Relaxed structures: P21/c TaON(100) on Fm-3m ZrO2(110)

2 cells of TaON(100) on 3 of ZrO2(110), with [010] along [001]; the film is strained by +4.2% and +1.0% in the plane and −1.4% along its normal. The learned potential PET-MAD placed the film on the substrate, for up to three pairs of terminations. DFT then relaxed up to 6 Å on each side of the interface, with the rest of the substrate held and the rest of the film rigid, and the same atoms of each slab alone.

The strained slab of P21/c TaON(100) alone (32 N, 32 O and 32 Ta atoms), relaxed in r2SCAN+rVV10:
96
Lattice="0 5.0807 0 -10.7778 0 0 0 0 32" pbc="T T F"
O -7.997 0.075 6.718
O -2.609 0.075 6.718
O -10.692 0.277 6.718
O -5.303 0.277 6.718
Ta -9.157 1.065 7.834
Ta -3.768 1.064 7.834
Ta -6.463 4.368 7.834
Ta -1.074 4.368 7.834
N -10.703 2.742 8.414
N -8.009 2.691 8.413
N -5.314 2.742 8.414
N -2.62 2.691 8.413
N -10.501 0.144 9.173
N -5.112 0.144 9.173
N -7.806 0.209 9.173
N -2.417 0.208 9.173
Ta -6.559 1.721 9.766
Ta -1.17 1.721 9.766
Ta -9.254 3.711 9.764
Ta -3.865 3.711 9.764
O -10.167 2.35 10.874
O -4.779 2.35 10.874
O -7.475 3.084 10.874
O -2.086 3.084 10.874
O -6.479 0.567 11.498
O -1.09 0.567 11.498
O -9.174 4.869 11.497
O -3.785 4.869 11.497
Ta -10.068 1.204 12.6
Ta -4.679 1.204 12.6
Ta -7.381 4.228 12.601
Ta -1.992 4.228 12.601
N -8.825 2.687 13.311
N -3.436 2.687 13.311
N -6.13 2.758 13.315
N -0.741 2.758 13.315
N -5.941 0.144 13.866
N -0.552 0.144 13.866
N -8.636 0.21 13.869
N -3.247 0.21 13.869
Ta -7.391 1.691 14.583
Ta -2.002 1.691 14.583
Ta -10.079 3.748 14.58
Ta -4.69 3.748 14.58
O -5.616 2.353 15.71
O -0.227 2.353 15.71
O -8.306 3.097 15.704
O -2.917 3.097 15.704
O -7.317 0.55 16.291
O -1.928 0.55 16.291
O -10.009 4.883 16.294
O -4.62 4.883 16.294
Ta -5.537 1.204 17.418
Ta -0.148 1.204 17.418
Ta -8.239 4.228 17.419
Ta -2.85 4.228 17.419
N -9.682 2.687 18.13
N -4.293 2.687 18.13
N -6.987 2.758 18.133
N -1.598 2.758 18.133
N -6.798 0.144 18.685
N -1.409 0.144 18.685
N -9.493 0.21 18.687
N -4.104 0.21 18.687
Ta -8.248 1.691 19.401
Ta -2.86 1.691 19.401
Ta -5.547 3.748 19.399
Ta -0.159 3.748 19.399
O -6.462 2.335 20.499
O -1.073 2.335 20.499
O -9.153 3.109 20.498
O -3.764 3.109 20.498
O -8.138 0.547 21.13
O -2.749 0.547 21.13
O -5.442 4.896 21.13
O -0.053 4.896 21.13
Ta -6.371 1.165 22.246
Ta -0.982 1.165 22.246
Ta -9.066 4.276 22.248
Ta -3.678 4.276 22.248
N -10.512 2.68 22.839
N -5.123 2.68 22.839
N -7.818 2.763 22.843
N -2.429 2.763 22.843
N -10.299 0.195 23.596
N -7.605 0.168 23.596
N -4.91 0.195 23.596
N -2.216 0.168 23.596
Ta -9.119 1.827 24.166
Ta -3.73 1.827 24.166
Ta -6.423 3.613 24.167
Ta -1.034 3.613 24.167
O -7.612 2.644 25.291
O -2.223 2.644 25.291
O -10.306 2.8 25.293
O -4.917 2.8 25.293
